Relaxed structures from a DFT study of C substituting for Si at the Σ11 (113)[1-10] symmetric tilt grain boundary in fluorite CoSi2

They can include metastable forms and reference structures, such as a clean host or a free molecule. Learned potentials proposed many of the starting structures, and made any amorphous part.

A bicrystal and its third vector (1 C, 60 Co and 119 Si atoms), relaxed in r2SCAN:
180
Lattice="9.3966 6.233 0.0019 -5.638 6.233 0.001 0.0015 0.0052 24.1061" pbc="T T T"
Si -1.75 3.019 0.034
Si 1.755 2.993 0.038
Si 3.633 9.222 0.041
Si 0.129 9.255 0.039
Si -3.772 4.713 1.103
Si 3.746 4.715 1.105
Si 0.015 4.777 1.132
Si 1.894 11.008 1.136
Si -1.888 6.436 1.384
Si 5.631 6.437 1.387
Si 0.011 0.147 1.488
Si 1.89 6.382 1.494
Co -1.87 4.103 2.027
Co 5.648 4.105 2.033
Co 1.872 4.04 2.055
Co 3.751 10.271 2.056
Si 1.883 1.761 2.289
Si -0.002 8.029 2.288
Si 3.764 7.995 2.301
Si 7.519 8.027 2.289
Si -0.011 3.489 3.29
Si 3.77 3.487 3.275
Si 1.869 9.724 3.299
Si 5.651 9.716 3.278
Co 0 1.209 3.482
Co -1.875 7.438 3.453
Co 1.872 7.445 3.489
Co 5.65 7.436 3.46
Si -1.879 5.197 4.045
Si 1.874 5.194 4.046
Si 3.759 11.421 4.047
Si 5.644 5.2 4.054
Si -3.75 6.873 4.729
Si 3.766 6.879 4.723
Si -0.011 6.893 4.756
Si 7.521 6.89 4.756
Co -3.752 4.622 5.247
Co 3.762 4.63 5.245
Co -0.009 4.636 5.259
Co 1.881 10.87 5.273
Si -1.882 8.557 5.541
Si -0.003 2.327 5.55
Si 5.66 8.55 5.553
Si 1.857 8.562 5.563
Si -1.879 4.052 6.446
Si 1.877 4.064 6.42
Si 5.635 4.063 6.441
Si 3.767 10.29 6.434
Co 1.881 1.75 6.722
Co 3.761 7.985 6.718
Co -0.034 8.002 6.783
Co 7.541 7.987 6.792
Si -3.75 5.733 7.232
Si -0.011 5.747 7.248
Si 3.746 5.745 7.235
Si 7.532 5.726 7.277
Si 1.874 7.442 7.933
Si 5.633 7.399 7.93
Si 0.038 1.182 7.978
Si -1.915 7.418 7.987
Co -1.876 5.174 8.527
Co 1.87 5.206 8.48
Co 5.61 5.16 8.518
Co 3.798 11.408 8.519
Si 1.869 2.925 8.648
Si -0.089 9.124 8.748
Si 3.768 9.082 8.668
Si -1.801 2.877 8.76
Si -3.666 4.496 9.646
Si -0.071 4.62 9.694
Si 3.804 4.589 9.695
Si 1.828 10.881 9.673
Co 5.665 8.461 9.979
Co 1.848 8.589 9.975
Co 0.211 2.322 10.064
Co -2.139 8.489 10.08
Si -5.442 6.301 10.493
Si 1.804 6.357 10.454
Si 5.673 6.144 10.611
Si -2.042 6.195 10.591
Co 3.769 10.204 10.745
Co 1.87 4.166 10.807
Si 3.756 7.801 10.901
Si 7.624 7.891 10.909
Si -0.115 7.964 10.915
C -3.77 7.276 11.02
Co -0.01 5.722 11.965
Co 3.736 5.666 12.032
Co 7.663 5.657 11.973
Si 3.62 3.335 12.088
Si 0.115 3.364 12.087
Co -3.798 5.433 12.087
Si 5.58 9.377 12.087
Si 1.986 9.496 12.088
Si 1.867 1.548 12.833
Si -0.007 7.798 13.142
Si 7.548 7.759 13.142
Si 3.749 7.726 13.186
Si 5.669 6.042 13.414
Si -1.916 6.077 13.452
Si 1.851 6.108 13.504
Si 3.804 12.35 13.547
Co 0.064 2.207 14.018
Co -1.951 8.394 14.009
Co 5.65 8.338 14.088
Co 1.875 8.448 14.092
Si -3.751 4.431 14.309
Si -0.018 4.499 14.319
Si 3.756 4.474 14.324
Si 1.897 10.736 14.321
Si -1.856 2.761 15.295
Si 1.885 2.752 15.297
Si -0.043 8.998 15.3
Si 3.777 8.993 15.326
Co -1.885 5.037 15.493
Co 1.873 5.046 15.506
Co 5.638 5.038 15.48
Co 3.773 11.271 15.524
Si 0.021 1.064 16.037
Si -1.893 7.288 16.04
Si 1.881 7.295 16.077
Si 5.641 7.275 16.104
Si -3.748 5.595 16.775
Si -0.012 5.612 16.752
Si 3.761 5.593 16.77
Si 7.517 5.605 16.753
Co 1.886 1.619 17.283
Co 3.76 7.846 17.295
Co -0.013 7.859 17.265
Co 7.534 7.856 17.267
Si -1.882 3.926 17.577
Si 1.887 3.921 17.57
Si 5.638 3.929 17.575
Si 3.771 10.151 17.588
Si 0.008 2.197 18.45
Si -1.879 8.425 18.464
Si 1.871 8.43 18.455
Si 5.65 8.424 18.465
Co 0.004 4.505 18.749
Co -3.753 4.489 18.796
Co 3.763 4.489 18.79
Co 1.884 10.737 18.754
Si -3.761 6.744 19.276
Si 0.009 6.749 19.263
Si 3.755 6.743 19.282
Si 7.533 6.747 19.265
Si -1.868 5.06 19.98
Si 1.877 5.059 19.974
Si 5.648 5.06 19.98
Si 3.756 11.292 19.98
Co 0.004 1.075 20.528
Co -1.873 7.297 20.529
Co 1.879 7.308 20.531
Co 5.647 7.296 20.527
Si -0.002 3.39 20.696
Si 1.876 9.622 20.7
Si 3.769 3.353 20.763
Si 5.649 9.584 20.767
Si 1.955 1.628 21.702
Si -0.076 7.883 21.722
Si 3.833 7.86 21.701
Si 7.444 7.882 21.721
Co 1.853 3.911 22.02
Co -1.848 3.963 22.034
Co 5.668 3.963 22.036
Co 3.732 10.143 22.022
Si 1.907 6.19 22.508
Si 3.787 12.423 22.509
Si -1.886 6.331 22.63
Si 5.631 6.332 22.631
Co 0.002 2.231 22.794
Co 1.88 8.464 22.798
Si -3.761 4.53 22.978
Si 3.756 4.529 22.979
Si 0.004 4.697 22.974
Si 1.883 10.93 22.977
Co -3.827 6.832 24.033
Co 3.689 6.829 24.033
Co 0.064 6.889 24.083
Co 7.582 6.889 24.082

A bicrystal and its third vector (60 Co and 120 Si atoms), relaxed in r2SCAN:
180
Lattice="9.3966 6.233 0 -5.638 6.233 0 0 0 24.1654" pbc="T T T"
Si -1.751 3.019 0.037
Si 1.755 2.988 0.038
Si 3.635 9.221 0.038
Si 0.128 9.252 0.037
Si -3.771 4.711 1.104
Si 3.746 4.711 1.104
Si 0.014 4.774 1.134
Si 1.894 11.007 1.134
Si -1.887 6.434 1.384
Si 5.63 6.434 1.384
Si 0.011 0.145 1.49
Si 1.891 6.378 1.49
Co -1.871 4.101 2.031
Co 5.647 4.101 2.031
Co 1.872 4.036 2.054
Co 3.751 10.269 2.054
Si 1.884 1.759 2.293
Si -0.001 8.024 2.287
Si 3.763 7.992 2.293
Si 7.517 8.024 2.287
Si -0.01 3.483 3.291
Si 3.771 3.481 3.276
Si 1.869 9.716 3.291
Si 5.65 9.714 3.276
Co -0.002 1.205 3.484
Co -1.873 7.433 3.455
Co 1.877 7.438 3.484
Co 5.644 7.433 3.455
Si 1.877 5.186 4.048
Si 3.756 11.419 4.048
Si -1.878 5.193 4.054
Si 5.639 5.193 4.054
Si -3.75 6.871 4.726
Si -0.004 6.883 4.747
Si 3.767 6.871 4.726
Si 7.514 6.883 4.747
Co -3.758 4.62 5.249
Co 3.76 4.62 5.249
Co -0.002 4.628 5.261
Co 1.877 10.861 5.261
Si -1.875 8.548 5.548
Si 5.642 8.548 5.548
Si -0.007 2.322 5.555
Si 1.872 8.555 5.555
Si 1.881 4.046 6.431
Si -1.881 4.053 6.443
Si 5.636 4.053 6.443
Si 3.76 10.279 6.431
Co 1.879 1.738 6.728
Co 3.758 7.971 6.728
Co -0.003 7.988 6.769
Co 7.515 7.988 6.769
Si -3.768 5.729 7.245
Si 3.749 5.729 7.245
Si 0.005 5.732 7.251
Si 7.523 5.732 7.251
Si 0.004 1.184 7.952
Si -1.887 7.418 7.957
Si 1.884 7.417 7.952
Si 5.63 7.418 7.957
Co -1.884 5.182 8.505
Co 1.879 5.17 8.507
Co 5.634 5.182 8.505
Co 3.758 11.403 8.507
Si -1.887 2.891 8.74
Si 1.885 2.854 8.674
Si -0.008 9.124 8.74
Si 3.764 9.087 8.674
Si -3.681 4.595 9.697
Si -0.072 4.617 9.677
Si 3.836 4.595 9.697
Si 1.807 10.85 9.677
Co 0.03 2.334 9.997
Co -1.908 8.515 10.012
Co 5.61 8.515 10.012
Co 1.909 8.567 9.997
Si -0.025 0.055 10.485
Si 1.854 6.288 10.485
Si -1.87 6.147 10.606
Si 5.648 6.147 10.606
Co 1.881 4.014 10.773
Co 3.76 10.247 10.773
Si 1.878 1.546 10.952
Si 3.757 7.78 10.952
Si 0.005 7.948 10.955
Si 7.522 7.948 10.955
Co 0.073 5.649 12.01
Co 7.59 5.649 12.01
Si 0.124 3.245 12.121
Si 3.631 3.214 12.119
Co -3.82 5.588 12.059
Co 3.698 5.588 12.059
Si 5.51 9.447 12.119
Si 2.003 9.478 12.121
Si 1.865 1.459 13.217
Si 3.744 7.692 13.217
Si 0.013 7.755 13.187
Si 7.53 7.755 13.187
Si -1.871 6.032 13.467
Si 5.646 6.032 13.467
Si 1.868 6.088 13.573
Si 3.747 12.321 13.573
Co 0.007 2.197 14.137
Co -1.888 8.365 14.114
Co 1.887 8.43 14.137
Co 5.629 8.365 14.114
Si -3.758 4.442 14.37
Si 3.759 4.442 14.37
Si -0.004 4.474 14.376
Si 1.875 10.708 14.376
Si 1.89 2.75 15.374
Si -1.891 2.753 15.359
Si -0.012 8.986 15.359
Si 3.769 8.983 15.374
Co -1.886 5.033 15.537
Co 5.632 5.033 15.537
Co 1.881 5.028 15.566
Co 3.761 11.261 15.566
Si 0.003 1.047 16.131
Si -1.88 7.273 16.136
Si 1.882 7.28 16.131
Si 5.637 7.273 16.136
Si -3.755 5.583 16.83
Si -0.008 5.595 16.808
Si 3.762 5.583 16.83
Si 7.509 5.595 16.808
Co 1.881 1.605 17.343
Co -0.001 7.846 17.332
Co 3.761 7.838 17.343
Co 7.516 7.846 17.332
Si -1.883 3.918 17.631
Si 1.886 3.911 17.638
Si 5.634 3.918 17.631
Si 3.766 10.144 17.638
Si -0.001 2.187 18.514
Si -1.878 8.413 18.526
Si 1.878 8.42 18.514
Si 5.64 8.413 18.526
Co 0.001 4.495 18.811
Co 1.88 10.728 18.811
Co -3.756 4.478 18.851
Co 3.761 4.478 18.851
Si -3.764 6.734 19.334
Si 0.01 6.737 19.327
Si 3.753 6.734 19.334
Si 7.527 6.737 19.327
Si -1.872 5.049 20.039
Si 1.875 5.049 20.035
Si 5.646 5.049 20.039
Si 3.754 11.282 20.035
Co 0.001 1.064 20.589
Co -1.875 7.284 20.588
Co 1.88 7.297 20.589
Co 5.642 7.284 20.588
Si 3.766 3.342 20.823
Si -0.006 3.379 20.757
Si 1.874 9.612 20.757
Si 5.646 9.575 20.823
Si 1.951 1.616 21.76
Si 3.831 7.849 21.76
Si -0.077 7.871 21.78
Si 7.44 7.871 21.78
Co 1.85 3.899 22.08
Co -1.851 3.951 22.095
Co 5.666 3.951 22.095
Co 3.729 10.132 22.08
Si 1.905 6.178 22.568
Si 3.784 12.411 22.568
Si -1.889 6.32 22.689
Si 5.628 6.32 22.689
Co -0.001 2.219 22.856
Co 1.878 8.452 22.856
Si -3.764 4.518 23.038
Si 3.754 4.518 23.038
Si 0.001 4.687 23.035
Si 1.881 10.92 23.035
Co -3.831 6.817 24.092
Co 3.686 6.817 24.092
Co 0.061 6.879 24.141
Co 7.578 6.879 24.141

A bicrystal and its third vector (1 C, 30 Co and 59 Si atoms), relaxed in r2SCAN:
90
Lattice="7.5173 0 0.0004 1.8793 6.233 0.0044 0.0013 0.0168 24.0404" pbc="T T T"
Si 1.751 2.985 0.044
Si 5.766 3.014 0.041
Si 3.743 4.71 1.11
Si 7.53 4.77 1.139
Si 3.749 0.199 1.39
Si 7.526 0.144 1.498
Co 5.645 4.098 2.035
Co 1.869 4.034 2.06
Si 1.883 1.757 2.301
Si 5.637 1.79 2.295
Si 3.769 3.482 3.281
Si 7.506 3.488 3.303
Co 3.765 1.201 3.46
Co 7.513 1.208 3.492
Si 1.876 5.188 4.051
Si 5.643 5.196 4.053
Si 1.886 0.643 4.734
Si 5.634 0.658 4.766
Co 3.766 4.625 5.245
Co 7.513 4.637 5.273
Si 3.773 2.321 5.551
Si 7.501 2.327 5.566
Si 1.885 4.066 6.434
Si 5.636 4.054 6.444
Co 1.886 1.76 6.724
Co 5.628 1.758 6.803
Si 3.767 5.743 7.225
Si 7.52 5.733 7.274
Si 3.731 1.167 7.966
Si 7.54 1.204 7.96
Co 5.62 5.15 8.534
Co 1.916 5.208 8.491
Si 1.851 2.907 8.67
Si 5.634 2.876 8.758
Si 3.824 4.485 9.661
Si 7.467 4.667 9.687
Co 7.605 2.366 10.025
Co 3.52 2.192 10.055
Si 0.191 0.135 10.46
Si 5.522 6.172 10.592
Co 1.879 4.127 10.774
Si 5.605 1.666 10.867
C 1.87 1.101 10.973
Co 7.597 5.738 11.95
Si 3.718 3.256 12.052
Si 7.612 3.386 12.052
Co 3.767 5.508 12.05
Si 1.868 1.607 12.791
Si 5.643 1.577 13.099
Si 5.628 6.092 13.403
Si 1.914 6.146 13.481
Co 3.705 2.143 13.986
Co 7.56 2.235 13.972
Si 3.763 4.471 14.26
Si 7.521 4.537 14.264
Si 1.887 2.77 15.236
Si 5.626 2.782 15.238
Co 5.637 5.049 15.44
Co 1.886 5.064 15.463
Si 3.746 1.063 16.005
Si 7.532 1.086 15.981
Si 3.767 5.613 16.714
Si 7.512 5.629 16.695
Co 1.881 1.633 17.228
Co 5.64 1.642 17.198
Si 1.889 3.931 17.516
Si 5.636 3.943 17.522
Si 3.765 2.211 18.398
Si 7.514 2.215 18.389
Co 3.762 4.506 18.734
Co 7.521 4.52 18.692
Si 1.872 0.527 19.216
Si 5.648 0.532 19.198
Si 1.875 5.074 19.915
Si 5.647 5.077 19.92
Co 3.763 1.081 20.462
Co 7.515 1.092 20.468
Si 7.512 3.407 20.636
Si 3.766 3.369 20.702
Si 1.952 1.643 21.64
Si 5.56 1.666 21.657
Co 1.85 3.927 21.96
Co 5.666 3.979 21.974
Si 1.904 6.206 22.445
Si 3.75 0.116 22.565
Co 7.516 2.247 22.735
Si 3.754 4.546 22.918
Si 7.518 4.713 22.913
Co 1.809 0.615 23.969
Co 5.701 0.671 24.019

A bicrystal and its third vector (30 Co and 60 Si atoms), relaxed in r2SCAN:
90
Lattice="7.5173 0 0 1.8793 6.233 0 0 0 24.17" pbc="T T T"
Si 1.756 2.988 0.038
Si 5.765 3.019 0.037
Si 3.744 4.71 1.105
Si 7.53 4.773 1.134
Si 3.749 0.2 1.385
Si 7.527 0.144 1.491
Co 5.645 4.1 2.031
Co 1.87 4.036 2.055
Si 1.882 1.759 2.294
Si 5.636 1.791 2.288
Si 3.77 3.481 3.278
Si 7.506 3.484 3.293
Co 3.764 1.201 3.454
Co 7.514 1.206 3.483
Si 1.876 5.187 4.048
Si 5.638 5.193 4.054
Si 1.886 0.638 4.726
Si 5.633 0.651 4.749
Co 3.759 4.621 5.251
Co 7.515 4.629 5.261
Si 3.762 2.315 5.55
Si 7.51 2.323 5.556
Si 1.88 4.046 6.432
Si 5.636 4.052 6.444
Co 1.879 1.737 6.73
Co 5.635 1.754 6.77
Si 3.75 5.728 7.246
Si 7.524 5.731 7.252
Si 3.751 1.184 7.957
Si 7.522 1.184 7.953
Co 1.88 5.169 8.51
Co 5.636 5.181 8.508
Si 1.886 2.853 8.676
Si 5.631 2.891 8.741
Si 3.837 4.596 9.699
Si 7.446 4.618 9.681
Co 3.731 2.283 10.014
Co 7.548 2.334 9.998
Si 7.493 0.055 10.486
Si 5.649 6.148 10.607
Co 1.882 4.013 10.776
Si 1.879 1.547 10.953
Si 5.644 1.716 10.956
Co 7.59 5.65 12.012
Si 3.632 3.214 12.122
Si 7.641 3.245 12.123
Co 3.698 5.589 12.06
Si 1.867 1.46 13.219
Si 5.653 1.523 13.189
Si 5.648 6.033 13.47
Si 1.869 6.089 13.576
Co 3.752 2.133 14.116
Co 7.526 2.197 14.14
Si 3.76 4.443 14.373
Si 7.514 4.474 14.379
Si 1.891 2.749 15.378
Si 5.627 2.752 15.363
Co 5.633 5.032 15.539
Co 1.883 5.027 15.568
Si 3.758 1.04 16.139
Si 7.52 1.046 16.133
Si 3.763 5.582 16.834
Si 7.51 5.595 16.811
Co 1.882 1.604 17.346
Co 5.637 1.612 17.336
Si 1.886 3.91 17.641
Si 5.634 3.918 17.635
Si 3.76 2.181 18.529
Si 7.517 2.187 18.517
Co 7.518 4.496 18.815
Co 3.761 4.479 18.855
Si 1.873 0.502 19.337
Si 5.646 0.505 19.331
Si 1.875 5.049 20.038
Si 5.645 5.049 20.042
Co 3.761 1.052 20.593
Co 7.517 1.064 20.595
Si 3.766 3.342 20.826
Si 7.51 3.38 20.76
Si 1.951 1.615 21.766
Si 5.56 1.637 21.784
Co 1.848 3.899 22.083
Co 5.665 3.95 22.099
Si 1.903 6.178 22.571
Si 3.748 0.085 22.692
Co 7.515 2.22 22.861
Si 3.752 4.517 23.041
Si 7.517 4.686 23.038
Co 1.806 0.583 24.097
Co 5.699 0.644 24.145
